Relaxed structures: Pa-3 ZnSe2(100) on Fm-3m KCl(100)

1 cell of ZnSe2(100) on 2 of KCl(100), with [001] along [001]; the film is strained by −0.6% and −0.6% in the plane and +0.9% along its normal. The learned potential PET-MAD placed the film on the substrate, for up to three pairs of terminations. DFT then relaxed up to 6 Å on each side of the interface, with the rest of the substrate held and the rest of the film rigid, and the same atoms of each slab alone.

The interface (12 Cl, 12 K, 32 Se and 16 Zn atoms), relaxed in r2SCAN+rVV10:
72
Lattice="4.4126 4.4126 0 -4.4126 4.4126 0 0 0 56" pbc="T T F"
Cl -0.002 0.002 6.815
K -2.207 2.208 6.841
K 2.205 2.208 6.841
Cl -0.002 4.414 6.815
Cl -2.204 2.209 9.933
Cl 2.209 2.209 9.933
K -4.405 4.418 9.933
K 0.007 4.418 9.933
Cl 0 0 13.057
K -2.206 2.206 13.057
K 2.206 2.206 13.057
Cl 0 4.413 13.057
K 0 0 16.177
Cl -2.206 2.206 16.177
Cl 2.206 2.206 16.177
K 0 4.413 16.177
Cl -0.004 4.408 19.288
Cl 4.404 4.413 19.29
K -2.21 6.614 19.324
K 2.197 6.62 19.318
K -0.004 4.379 22.353
K 4.373 4.413 22.358
Cl -2.217 6.604 22.513
Cl 2.187 6.615 22.497
Se -3.698 4.143 25.56
Se -0.239 5.1 25.561
Zn -2.364 6.141 26.495
Zn 1.758 6.434 26.498
Se -0.287 3.109 26.863
Se 3.138 4.096 26.866
Se -2.528 5.27 28.835
Se 0.886 6.269 28.837
Zn -0.308 3.978 29.375
Zn 4.008 4.076 29.375
Se -1.57 1.841 30.163
Se 1.87 2.814 30.16
Se -3.792 4.048 31.945
Se -0.343 5.006 31.942
Zn -2.545 6.25 32.631
Zn 1.868 6.25 32.632
Se -0.333 3.083 33.318
Se 3.111 4.038 33.322
Se -2.535 5.283 35.11
Se 0.908 6.244 35.11
Zn -0.333 4.04 35.799
Zn -0.335 8.458 35.8
Se -1.582 1.842 36.486
Se 1.868 2.796 36.486
Se -3.792 4.048 38.28
Se -0.343 5.006 38.277
Zn -2.545 6.25 38.965
Zn 1.868 6.25 38.966
Se -0.333 3.083 39.653
Se 3.111 4.038 39.657
Se -2.535 5.283 41.445
Se 0.908 6.244 41.444
Zn -0.333 4.04 42.134
Zn -0.335 8.458 42.134
Se -1.582 1.842 42.821
Se 1.868 2.796 42.821
Se -3.776 4.038 44.591
Se -0.335 5.014 44.591
Zn -2.512 6.175 45.38
Zn 1.801 6.276 45.385
Se -0.328 3.052 45.897
Se 3.088 4.045 45.899
Se -2.483 5.318 47.888
Se 0.941 6.303 47.89
Zn -0.153 3.917 48.22
Zn 3.96 4.222 48.216
Se -1.484 1.923 49.194
Se 1.963 2.894 49.193

The strained slab of Pa-3 ZnSe2(100) alone (32 Se and 16 Zn atoms), relaxed in r2SCAN+rVV10:
48
Lattice="4.4126 4.4126 0 -4.4126 4.4126 0 0 0 38.4" pbc="T T F"
Se -3.714 4.155 7.349
Se -0.229 5.082 7.349
Zn -2.328 6.103 8.354
Zn 1.719 6.468 8.355
Se -0.295 3.107 8.682
Se 3.135 4.088 8.681
Se -2.53 5.259 10.673
Se 0.874 6.268 10.674
Zn -0.307 3.966 11.186
Zn 3.995 4.079 11.185
Se -1.571 1.838 11.984
Se 1.867 2.815 11.982
Se -3.796 4.047 13.764
Se -0.347 5.005 13.761
Zn -2.549 6.249 14.45
Zn 1.864 6.249 14.45
Se -0.336 3.082 15.137
Se 3.108 4.036 15.141
Se -2.538 5.282 16.929
Se 0.905 6.242 16.928
Zn -0.336 4.039 17.618
Zn -0.338 8.457 17.619
Se -1.586 1.841 18.305
Se 1.865 2.794 18.305
Se -3.796 4.047 20.099
Se -0.347 5.005 20.096
Zn -2.549 6.249 20.784
Zn 1.864 6.249 20.785
Se -0.336 3.082 21.472
Se 3.108 4.036 21.476
Se -2.538 5.282 23.264
Se 0.905 6.242 23.263
Zn -0.336 4.039 23.953
Zn -0.338 8.457 23.953
Se -1.586 1.841 24.64
Se 1.865 2.794 24.64
Se -3.779 4.037 26.41
Se -0.339 5.013 26.41
Zn -2.515 6.173 27.198
Zn 1.797 6.275 27.203
Se -0.331 3.05 27.716
Se 3.085 4.043 27.718
Se -2.486 5.317 29.707
Se 0.938 6.302 29.709
Zn -0.156 3.916 30.039
Zn 3.957 4.22 30.035
Se -1.487 1.922 31.013
Se 1.959 2.893 31.012
